Relaxed surfaces of Hf2Si3Ge (Amm2)

Miller indices refer to the conventional cell with roughly a = 3.7 Å, b = 3.7 Å, c = 14.7 Å. A slab's termination, or an adsorbate's site, needn't be the most stable one. Unless it was free, the lattice is the bulk crystal's, which may come from another functional.

A (102) slab (3 Ge, 6 Hf and 9 Si atoms), relaxed in r2SCAN with the first 9 atoms held:
18
Lattice="3.6926 0 0 1.8463 8.2086 0 0 0 23.8952" pbc="T T F"
Si 3.693 6.171 6.276
Ge 3.693 2.405 6.475
Hf 1.847 7.942 7.309
Hf 1.846 4.476 7.561
Si 1.846 1.73 8.084
Si 3.693 6.405 8.587
Si 3.693 4.24 9.533
Ge 3.693 0.826 9.878
Hf 1.846 6.293 10.559
Hf 1.846 2.749 10.854
Si 1.846 0.024 11.496
Si 3.693 4.846 11.901
Si 3.692 2.668 12.824
Ge 1.846 7.348 13.276
Hf 1.846 4.579 13.874
Hf 1.846 1.117 14.075
Si 3.693 6.651 14.854
Si 3.692 2.867 15.138

A (102) slab with H added as an adsorbate (6 Ge, 1 H, 12 Hf and 18 Si atoms), relaxed in r2SCAN with the first 18 atoms held:
37
Lattice="7.3853 0 0 1.8463 8.2086 0 0 0 23.8952" pbc="T T F"
Si 3.693 6.171 6.276
Si 7.386 6.171 6.276
Ge 3.693 2.405 6.475
Ge 7.385 2.405 6.475
Hf 1.847 7.942 7.309
Hf 5.54 7.942 7.309
Hf 1.846 4.476 7.561
Hf 5.539 4.476 7.561
Si 1.846 1.73 8.084
Si 5.539 1.73 8.084
Si 3.693 6.405 8.587
Si 7.386 6.405 8.587
Si 3.693 4.24 9.533
Si 7.385 4.24 9.533
Ge 3.693 0.826 9.878
Ge 7.385 0.826 9.878
Hf 1.846 6.293 10.559
Hf 5.539 6.293 10.559
Hf 1.848 2.756 10.858
Hf 5.536 2.76 10.857
Si 1.847 0.035 11.477
Si 5.537 0.04 11.479
Si 3.691 4.817 11.894
Si 7.384 4.818 11.894
Si 7.381 2.639 12.817
Si 3.693 2.653 12.825
Ge 1.812 7.343 13.248
Ge 5.565 7.341 13.256
Hf 1.825 4.557 13.882
Hf 5.551 4.553 13.886
Hf 1.846 1.109 14.026
Hf 5.54 1.102 14.063
Si 3.691 6.521 14.671
Si 7.392 6.633 14.866
Si 3.684 2.842 15.141
Si 7.392 2.851 15.135
H 3.688 7.68 15.7

A (102) slab with H added as an adsorbate (6 Ge, 1 H, 12 Hf and 18 Si atoms), relaxed in r2SCAN with the first 18 atoms held:
37
Lattice="7.3853 0 0 1.8463 8.2086 0 0 0 23.8952" pbc="T T F"
Si 3.692 2.862 6.273
Si 7.385 2.862 6.273
Si 3.693 6.63 6.54
Si 7.386 6.63 6.54
Hf 1.846 1.099 7.317
Hf 5.539 1.099 7.317
Hf 1.846 4.561 7.546
Hf 5.539 4.561 7.546
Ge 1.846 7.328 8.117
Ge 5.539 7.328 8.117
Si 3.692 2.635 8.586
Si 7.385 2.635 8.586
Si 3.693 4.795 9.533
Si 7.385 4.795 9.533
Si 3.693 8.205 9.88
Si 7.385 8.205 9.88
Hf 1.846 2.736 10.562
Hf 5.539 2.736 10.562
Hf 1.845 6.274 10.856
Hf 5.542 6.272 10.856
Ge 3.693 0.788 11.485
Ge 7.384 0.792 11.485
Si 3.694 4.214 11.892
Si 7.387 4.216 11.893
Si 3.695 6.399 12.817
Si 7.386 6.384 12.825
Si 1.89 1.704 13.274
Si 5.502 1.705 13.28
Hf 1.869 4.474 13.871
Hf 5.522 4.478 13.873
Hf 1.848 7.931 14.046
Hf 5.536 7.929 14.068
Ge 7.386 2.502 14.721
Ge 3.687 2.39 14.923
Si 3.686 6.172 15.136
Si 7.393 6.19 15.143
H 7.393 1.249 15.742

A (102) slab with H added as an adsorbate (6 Ge, 1 H, 12 Hf and 18 Si atoms), relaxed in r2SCAN with the first 18 atoms held:
37
Lattice="7.3853 0 0 1.8463 8.2086 0 0 0 23.8952" pbc="T T F"
Si 3.693 6.171 6.276
Si 7.386 6.171 6.276
Ge 3.693 2.405 6.475
Ge 7.385 2.405 6.475
Hf 1.847 7.942 7.309
Hf 5.54 7.942 7.309
Hf 1.846 4.476 7.561
Hf 5.539 4.476 7.561
Si 1.846 1.73 8.084
Si 5.539 1.73 8.084
Si 3.693 6.405 8.587
Si 7.386 6.405 8.587
Si 3.693 4.24 9.533
Si 7.385 4.24 9.533
Ge 3.693 0.826 9.878
Ge 7.385 0.826 9.878
Hf 1.846 6.293 10.559
Hf 5.539 6.293 10.559
Hf 1.844 2.766 10.864
Hf 5.538 2.759 10.866
Si 1.846 0.033 11.508
Si 5.535 0.022 11.491
Si 3.692 4.849 11.91
Si 7.381 4.853 11.894
Si 7.38 2.672 12.817
Si 3.709 2.682 12.872
Ge 1.852 7.329 13.269
Ge 5.52 7.338 13.278
Hf 1.804 4.586 13.846
Hf 5.538 4.584 13.908
Hf 5.562 1.079 14.023
Hf 1.83 1.12 14.08
Si 7.389 6.643 14.844
Si 3.667 6.663 14.865
Si 7.359 2.845 15.133
Si 3.756 2.756 15.203
H 4.413 4.069 15.73
